Relaxed point defects in Fe2CoAl4 (I4/mmm)

Each is one defect in a periodic cell, named by the atoms that it adds and removes. Nearby atoms may have rearranged, and its site needn't be the most stable one. Unless it was free, the lattice is the bulk crystal's, which may come from another functional.

One Fe vacancy (Al32Co8Fe15, net moment 15.2 μB), relaxed in r2SCAN:
55
Lattice="5.8592 5.8592 -5.4982 5.8592 5.8592 5.4982 5.8592 -5.8592 5.4982" pbc="T T T"
Fe 5.859 2.93 -2.714
Al 4.378 1.469 -1.369
Al 7.34 1.469 -1.369
Al 7.34 4.39 -1.369
Al 7.35 7.308 -1.355
Al 10.23 7.363 -1.372
Al 10.23 10.215 -1.372
Co 5.859 0.014 0
Fe 2.859 0.058 0
Fe 8.86 0.058 0
Fe 5.859 2.93 0
Co 5.859 5.845 0
Fe 8.86 5.801 0
Al 10.375 1.445 1.42
Al 13.062 1.445 1.42
Al 4.378 1.469 1.369
Al 7.34 1.469 1.369
Al 7.34 4.39 1.369
Al 10.375 4.414 1.42
Al 13.062 4.414 1.42
Al 7.35 7.308 1.355
Al 10.23 7.363 1.372
Al 10.23 10.215 1.372
Fe 2.93 0 2.749
Fe 8.789 0 2.749
Fe 5.859 2.93 2.714
Co 8.844 2.93 2.702
Co 14.593 2.93 2.702
Fe 8.789 5.859 2.749
Co 2.985 -2.93 2.796
Co 8.734 -2.93 2.796
Fe 11.718 2.93 2.878
Al 10.238 -1.469 4.129
Al 4.515 -1.445 4.078
Al 7.203 -1.445 4.078
Al 10.228 1.448 4.143
Al 7.347 1.504 4.126
Al 7.347 4.356 4.126
Al 10.228 4.411 4.143
Al 13.209 4.411 4.143
Fe 8.718 -0.058 5.498
Co 5.859 0.065 5.498
Fe 5.859 2.93 5.498
Fe 11.718 2.93 5.498
Co 5.859 5.794 5.498
Al 10.238 -1.469 6.867
Al 10.228 1.448 6.853
Al 7.347 1.504 6.87
Al 7.347 4.356 6.87
Al 10.228 4.411 6.853
Al 13.209 4.411 6.853
Fe 11.718 2.93 8.118
Fe 8.789 0 8.247
Al 10.375 1.445 9.576
Al 13.062 1.445 9.576

One Co vacancy (Al32Co7Fe16, net moment 18.3 μB), relaxed in r2SCAN:
55
Lattice="5.8592 5.8592 -5.4982 5.8592 5.8592 5.4982 5.8592 -5.8592 5.4982" pbc="T T T"
Co 2.93 2.93 -2.749
Al 4.423 1.48 -1.385
Al 7.295 1.48 -1.385
Al 4.409 4.409 -1.402
Al 7.309 4.409 -1.402
Al 10.238 4.423 -1.385
Al 7.309 7.309 -1.402
Al 10.238 7.295 -1.385
Al 1.504 1.504 -1.317
Al 10.215 1.504 -1.317
Al 10.215 10.215 -1.317
Fe 2.976 0 0
Co 5.859 0 0
Fe 8.742 0 0
Fe 5.859 2.955 0
Co 5.859 5.859 0
Fe 8.763 5.859 0
Al 1.504 1.504 1.317
Al 10.215 1.504 1.317
Al 10.215 10.215 1.317
Al 4.423 1.48 1.385
Al 7.295 1.48 1.385
Al 4.409 4.409 1.402
Al 7.309 4.409 1.402
Al 10.238 4.423 1.385
Al 7.309 7.309 1.402
Al 10.238 7.295 1.385
Co 2.93 -2.93 2.749
Fe 2.908 0 2.679
Fe 8.81 0 2.679
Co 2.93 2.93 2.749
Co 8.789 2.93 2.749
Fe 11.718 2.908 2.679
Fe 11.718 8.81 2.679
Fe 5.859 -2.951 2.819
Fe 5.859 2.951 2.819
Fe 8.767 5.859 2.819
Fe 14.669 5.859 2.819
Al 7.34 -1.436 4.113
Al 7.34 1.436 4.113
Al 10.268 1.45 4.096
Al 10.282 4.379 4.113
Al 13.154 4.379 4.113
Al 7.363 4.356 4.181
Fe 5.859 -2.883 5.498
Co 5.859 0 5.498
Fe 8.814 0 5.498
Fe 5.859 2.883 5.498
Fe 11.718 2.904 5.498
Al 7.363 4.356 6.815
Al 7.34 -1.436 6.883
Al 7.34 1.436 6.883
Al 10.268 1.45 6.9
Al 10.282 4.379 6.883
Al 13.154 4.379 6.883

One Al vacancy (Al31Co8Fe16, net moment 18.9 μB), relaxed in r2SCAN:
55
Lattice="5.8592 5.8592 -5.4982 5.8592 5.8592 5.4982 5.8592 -5.8592 5.4982" pbc="T T T"
Al 7.305 4.473 -4.099
Fe 5.872 2.941 -2.757
Co 8.78 2.945 -2.75
Fe 8.734 5.948 -2.683
Al 7.32 4.404 -1.37
Fe 2.909 0.047 0.006
Fe 8.799 0.008 -0.002
Co 11.706 0.027 0.007
Fe 5.864 2.929 -0.027
Fe 8.792 5.875 -0.007
Fe 11.738 8.799 0.021
Co 11.748 5.798 0.057
Al 10.255 4.27 1.326
Al 4.358 -1.416 1.389
Al 7.346 -1.433 1.385
Al 10.275 -1.442 1.377
Al 7.292 1.446 1.376
Al 4.401 1.467 1.373
Al 10.327 1.558 1.368
Al 4.438 4.418 1.373
Al 7.286 4.425 1.372
Al 7.34 7.326 1.371
Al 10.282 7.321 1.371
Fe 5.862 -2.918 2.74
Fe 8.858 0.075 2.726
Co 8.74 2.936 2.731
Fe 8.851 5.807 2.697
Fe 14.596 5.796 2.744
Co 8.812 8.792 2.738
Co 3.028 2.939 2.757
Fe 5.872 2.934 2.752
Al 4.399 -1.431 4.102
Al 7.353 -1.421 4.087
Al 10.257 -1.447 4.119
Al 4.458 1.449 4.126
Al 7.311 1.447 4.121
Al 13.137 1.595 4.084
Al 4.435 4.419 4.114
Al 7.316 4.422 4.114
Al 7.355 7.312 4.111
Al 10.28 7.304 4.095
Al 13.18 7.311 4.112
Al 10.216 1.597 4.18
Al 10.23 4.304 4.163
Al 13.203 4.282 4.162
Fe 5.894 -2.943 5.373
Co 11.719 0.064 5.449
Fe 8.79 -0.003 5.515
Co 11.716 5.821 5.457
Fe 11.713 2.947 5.616
Fe 7.365 -4.335 6.822
Al 7.392 -1.656 6.819
Al 10.239 1.45 6.889
Al 7.336 1.467 6.874
Al 10.238 1.453 9.601
